Relaxed structures from a DFT study of a vacancy of Ga in GaAs (F-43m)

They can include metastable forms, forms that only their symmetry keeps from distorting, and reference structures, such as a clean host or a free molecule. Many lattices were held, and may come from another functional. Learned potentials proposed many of the starting structures, and made any amorphous part.

A supercell with the defect (108 As and 107 Ga atoms, charge -3), relaxed in r2SCAN:
215
Lattice="0 0 -17.0037 17.0042 0 0 0 -17.0043 0" pbc="T T T"
Ga 5.66 -11.344 -16.997
Ga 11.344 -5.66 -16.997
Ga 2.76 -14.244 -16.914
Ga 14.244 -2.759 -16.914
As 1.253 -15.736 -15.75
As 15.736 -1.253 -15.751
As 7.077 -15.589 -15.59
As 12.791 -15.594 -15.592
As 4.243 -12.76 -15.594
As 9.924 -12.758 -15.587
As 15.594 -12.791 -15.592
As 1.415 -9.924 -15.589
As 7.084 -9.919 -15.588
As 12.758 -9.924 -15.587
As 4.244 -7.077 -15.589
As 9.919 -7.084 -15.588
As 15.589 -7.077 -15.59
As 1.406 -4.205 -15.598
As 7.077 -4.244 -15.589
As 12.76 -4.243 -15.594
As 4.205 -1.406 -15.598
As 9.925 -1.414 -15.589
Ga 2.752 -16.909 -14.252
Ga 16.909 -2.751 -14.252
Ga 0.09 -14.244 -14.244
Ga 5.655 -14.169 -14.169
Ga 11.363 -14.193 -14.192
Ga 14.193 -11.363 -14.192
Ga 2.834 -11.347 -14.17
Ga 8.505 -11.341 -14.174
Ga -0.001 -8.501 -14.177
Ga 5.662 -8.498 -14.175
Ga 11.341 -8.505 -14.174
Ga 8.498 -5.662 -14.175
Ga 14.169 -5.655 -14.169
Ga 2.807 -5.636 -14.197
Ga 5.636 -2.807 -14.197
Ga 11.347 -2.834 -14.17
Ga 14.244 -0.089 -14.245
Ga 8.501 0.001 -14.177
As 4.24 -15.593 -12.764
As 9.923 -15.587 -12.758
As 15.593 -15.593 -12.793
As 1.41 -12.76 -12.761
As 7.086 -12.753 -12.754
As 12.759 -12.759 -12.759
As 4.25 -9.916 -12.754
As 9.921 -9.921 -12.754
As 15.587 -9.923 -12.758
As 1.415 -7.077 -12.76
As 7.082 -7.082 -12.755
As 12.753 -7.086 -12.754
As 4.242 -4.242 -12.762
As 9.917 -4.249 -12.754
As 15.593 -4.239 -12.764
As 1.406 -1.406 -12.799
As 7.077 -1.415 -12.76
As 12.76 -1.41 -12.761
Ga 14.193 -14.193 -11.363
Ga 2.807 -2.807 -11.368
Ga -0.001 0.001 -11.372
Ga 5.657 -16.995 -11.347
Ga 2.835 -14.169 -11.348
Ga 8.505 -14.174 -11.341
Ga 0.007 -11.344 -11.344
Ga 5.666 -11.337 -11.338
Ga 11.344 -11.344 -11.343
Ga 2.829 -8.497 -11.342
Ga 8.501 -8.501 -11.34
Ga 14.174 -8.505 -11.341
Ga 5.658 -5.657 -11.347
Ga 11.337 -5.665 -11.338
Ga 16.995 -5.657 -11.347
Ga 8.498 -2.828 -11.342
Ga 14.169 -2.834 -11.349
Ga 11.344 -0.006 -11.344
As 1.414 -15.589 -9.927
As 7.084 -15.588 -9.92
As 12.758 -15.587 -9.924
As 4.25 -12.753 -9.918
As 9.921 -12.755 -9.92
As 15.587 -12.758 -9.924
As 1.416 -9.918 -9.92
As 7.085 -9.919 -9.919
As 12.755 -9.921 -9.92
As 4.249 -7.082 -9.922
As 9.919 -7.085 -9.919
As 15.588 -7.084 -9.92
As 1.415 -4.244 -9.927
As 7.082 -4.249 -9.922
As 12.753 -4.25 -9.918
As 4.244 -1.415 -9.927
As 9.918 -1.416 -9.92
As 15.589 -1.414 -9.927
Ga 0 -14.177 -8.501
Ga 5.663 -14.174 -8.499
Ga 11.342 -14.175 -8.503
Ga 2.83 -11.341 -8.499
Ga 8.503 -11.339 -8.502
Ga 14.175 -11.342 -8.503
Ga -0.001 -8.502 -8.501
Ga 5.664 -8.501 -8.503
Ga 11.34 -8.502 -8.502
Ga 2.829 -5.661 -8.506
Ga 8.501 -5.664 -8.503
Ga 14.174 -5.663 -8.499
Ga -0.001 -2.827 -8.503
Ga 5.662 -2.828 -8.506
Ga 11.341 -2.829 -8.499
Ga 2.827 0.001 -8.503
Ga 8.503 0.002 -8.501
Ga 14.177 0 -8.501
As 4.246 -15.587 -7.081
As 9.922 -15.589 -7.083
As 15.59 -15.59 -7.078
As 1.417 -12.758 -7.08
As 7.084 -12.755 -7.083
As 12.756 -12.756 -7.084
As 4.25 -9.92 -7.084
As 9.92 -9.92 -7.084
As 15.589 -9.921 -7.082
As 1.416 -7.084 -7.085
As 7.085 -7.085 -7.085
As 12.755 -7.084 -7.083
As 4.25 -4.249 -7.088
As 9.92 -4.25 -7.084
As 15.587 -4.246 -7.081
As 1.414 -1.414 -7.08
As 7.084 -1.416 -7.086
As 12.758 -1.417 -7.08
Ga 11.349 -16.997 -5.655
Ga 8.501 -14.175 -5.662
Ga 14.173 -14.172 -5.652
Ga 5.661 -11.344 -5.66
Ga 11.34 -11.339 -5.665
Ga 16.997 -11.349 -5.655
Ga 2.83 -8.505 -5.663
Ga 8.503 -8.502 -5.665
Ga 14.175 -8.501 -5.662
Ga 0.007 -5.66 -5.66
Ga 5.666 -5.665 -5.667
Ga 11.344 -5.661 -5.66
Ga 2.834 -2.834 -5.657
Ga 8.505 -2.829 -5.663
Ga 5.66 -0.006 -5.66
Ga 2.812 -14.193 -5.641
Ga 14.193 -2.812 -5.641
Ga 0.001 -0.001 -5.632
As 4.25 -7.086 -4.251
As 7.086 -4.25 -4.251
As 1.412 -15.594 -4.213
As 7.08 -15.587 -4.246
As 12.768 -15.598 -4.236
As 4.245 -12.759 -4.246
As 9.92 -12.756 -4.248
As 15.598 -12.768 -4.236
As 1.417 -9.924 -4.246
As 7.084 -9.921 -4.249
As 12.756 -9.92 -4.248
As 9.921 -7.084 -4.249
As 15.588 -7.08 -4.246
As 1.41 -4.243 -4.244
As 12.759 -4.245 -4.246
As 4.243 -1.41 -4.244
As 9.924 -1.417 -4.246
As 15.594 -1.412 -4.214
Ga 5.641 -14.193 -2.811
Ga 11.352 -14.172 -2.832
Ga 2.812 -11.363 -2.811
Ga 14.173 -11.352 -2.832
Ga 8.501 -11.342 -2.829
Ga 0 -8.503 -2.827
Ga 5.663 -8.505 -2.83
Ga 11.342 -8.501 -2.829
Ga 2.835 -5.655 -2.835
Ga 8.505 -5.663 -2.83
Ga 14.193 -5.641 -2.811
Ga 0.089 -2.76 -2.76
Ga 5.656 -2.834 -2.835
Ga 11.363 -2.812 -2.811
Ga 2.76 -0.089 -2.76
Ga 8.503 0 -2.827
Ga 14.255 -16.92 -2.75
Ga 16.92 -14.255 -2.749
As 4.211 -15.593 -1.412
As 9.926 -15.59 -1.414
As 1.412 -12.791 -1.41
As 7.08 -12.758 -1.417
As 12.768 -12.768 -1.406
As 4.246 -9.923 -1.417
As 9.922 -9.922 -1.415
As 15.59 -9.926 -1.414
As 1.414 -7.077 -1.416
As 7.084 -7.084 -1.416
As 12.758 -7.08 -1.417
As 4.24 -4.24 -1.411
As 9.923 -4.246 -1.417
As 15.593 -4.211 -1.412
As 7.077 -1.414 -1.416
As 12.791 -1.412 -1.41
As 1.253 -1.253 -1.268
As 15.759 -15.76 -1.245
Ga 14.255 -14.255 -0.084
Ga 2.752 -2.752 -0.095
Ga 8.503 -14.177 0
Ga 0.001 -11.372 0.001
Ga 11.349 -11.349 -0.007
Ga 2.827 -8.501 -0.001
Ga 8.503 -8.503 -0.001
Ga 14.177 -8.503 0
Ga 5.657 -5.657 -0.009
Ga -0.001 -5.632 -0.001
Ga 8.501 -2.827 -0.001
Ga 5.632 0.001 -0.001
Ga 11.372 -0.001 0.001
